Relaxed structures: Pm-3m NbIr3(110) on F-43m ZnS(110)

1 cell of NbIr3(110) on 1 of ZnS(110), with [001] along [1-10]; the film is strained by −2.3% and −2.3% in the plane and +1.5% along its normal. The learned potential PET-MAD placed the film on the substrate, for up to three pairs of terminations. DFT then relaxed up to 6 Å on each side of the interface, with the rest of the substrate held and the rest of the film rigid, and the same atoms of each slab alone.

The interface (15 Ir, 5 Nb, 10 S and 10 Zn atoms), relaxed in r2SCAN+rVV10:
40
Lattice="3.7975 0 0 0 5.3705 0 0 0 44.8" pbc="T T F"
S 3.796 4.121 6.694
Zn 1.896 3.067 7.26
Zn 0.002 5.366 8.635
S 1.9 1.343 8.736
Zn 1.9 2.696 10.642
S 0.001 4.047 10.593
Zn 0 0 12.513
S 1.899 1.343 12.513
Zn 1.899 2.685 14.412
S 0 4.028 14.412
Zn 0 0 16.311
S 1.899 1.343 16.311
Zn 1.899 2.685 18.209
S 0 4.028 18.209
S 1.898 1.307 20.069
Zn 0 5.358 20.131
Zn 1.898 2.721 21.858
S 3.797 4.031 22.032
S 1.901 1.574 23.925
Zn 0.001 4.339 24.383
Ir 1.899 0.226 25.732
Ir 1.9 2.918 25.721
Nb 0.001 1.578 27.119
Ir 0.001 4.254 27.135
Ir 1.899 0.226 28.518
Ir 1.899 2.915 28.531
Ir 0.001 1.569 29.898
Nb 0.001 4.255 29.861
Ir 1.9 0.224 31.291
Ir 1.899 2.909 31.295
Nb 0.001 1.566 32.687
Ir 0.001 4.252 32.687
Ir 1.899 0.227 34.079
Ir 1.899 2.903 34.075
Ir 3.797 1.565 35.504
Nb 0.002 4.251 35.466
Ir 1.899 0.23 36.921
Ir 1.899 2.899 36.921
Ir 0.002 4.247 38.12
Nb 0.003 1.568 38.154

The strained slab of Pm-3m NbIr3(110) alone (15 Ir and 5 Nb atoms), relaxed in r2SCAN+rVV10:
20
Lattice="3.7975 0 0 0 5.3705 0 0 0 25.6" pbc="T T F"
Ir 1.898 0.233 6.629
Ir 1.897 2.885 6.629
Nb 3.796 1.559 7.856
Ir 3.796 4.245 7.93
Ir 1.898 0.213 9.341
Ir 1.897 2.905 9.342
Ir 3.796 1.559 10.711
Nb 3.796 4.244 10.678
Ir 1.898 0.216 12.084
Ir 1.897 2.901 12.089
Nb 3.797 1.558 13.481
Ir 3.796 4.244 13.481
Ir 1.897 0.219 14.873
Ir 1.898 2.895 14.869
Ir 3.795 1.557 16.297
Nb 0 4.243 16.26
Ir 1.897 0.222 17.715
Ir 1.897 2.891 17.715
Nb 0.001 1.56 18.948
Ir 0 4.239 18.914

The interface (15 Ir, 5 Nb, 10 S and 10 Zn atoms), relaxed in r2SCAN+rVV10:
40
Lattice="3.7975 0 0 0 5.3705 0 0 0 44.8" pbc="T T F"
S 3.796 4.121 6.653
Zn 1.896 3.067 7.218
Zn 0.002 5.366 8.593
S 1.9 1.343 8.695
Zn 1.9 2.696 10.601
S 0.001 4.047 10.552
Zn 0 0 12.472
S 1.899 1.343 12.472
Zn 1.899 2.685 14.37
S 0 4.028 14.37
Zn 0 0 16.269
S 1.899 1.343 16.269
Zn 1.899 2.685 18.168
S 0 4.028 18.168
S 1.901 1.316 20.034
Zn 0.002 5.364 20.085
Zn 1.917 2.709 21.855
S 0.009 4.024 21.98
S 1.762 1.474 23.841
Zn 3.788 4.674 24.231
Ir 1.892 0.016 25.751
Nb 1.882 2.763 25.846
Ir 3.787 4.085 27.149
Ir 3.785 1.404 27.168
Nb 1.888 0.067 28.549
Ir 1.889 2.744 28.593
Ir 3.788 1.409 29.97
Ir 3.788 4.089 29.963
Ir 1.889 0.063 31.359
Nb 1.889 2.748 31.359
Ir 3.787 1.406 32.756
Ir 3.788 4.091 32.751
Ir 1.889 2.75 34.127
Nb 1.889 0.064 34.158
Ir 3.788 1.41 35.513
Ir 3.789 4.085 35.515
Ir 1.892 0.065 36.871
Nb 1.89 2.75 37.001
Ir 3.791 1.411 38.189
Ir 3.789 4.088 38.188

The strained slab of Pm-3m NbIr3(110) alone (15 Ir and 5 Nb atoms), relaxed in r2SCAN+rVV10:
20
Lattice="3.7975 0 0 0 5.3705 0 0 0 25.6" pbc="T T F"
Ir 1.891 0.047 6.638
Nb 1.891 2.732 6.67
Ir 3.79 1.392 7.83
Ir 3.79 4.072 7.83
Nb 1.891 0.047 9.344
Ir 1.891 2.732 9.288
Ir 3.79 1.394 10.716
Ir 3.79 4.069 10.716
Ir 1.891 0.047 12.12
Nb 1.891 2.731 12.119
Ir 3.79 1.389 13.516
Ir 3.79 4.075 13.512
Nb 1.892 0.047 14.919
Ir 1.891 2.733 14.887
Ir 3.79 1.393 16.273
Ir 3.791 4.069 16.275
Ir 1.894 0.049 17.632
Nb 1.892 2.734 17.762
Ir 3.793 1.395 18.949
Ir 3.792 4.072 18.948
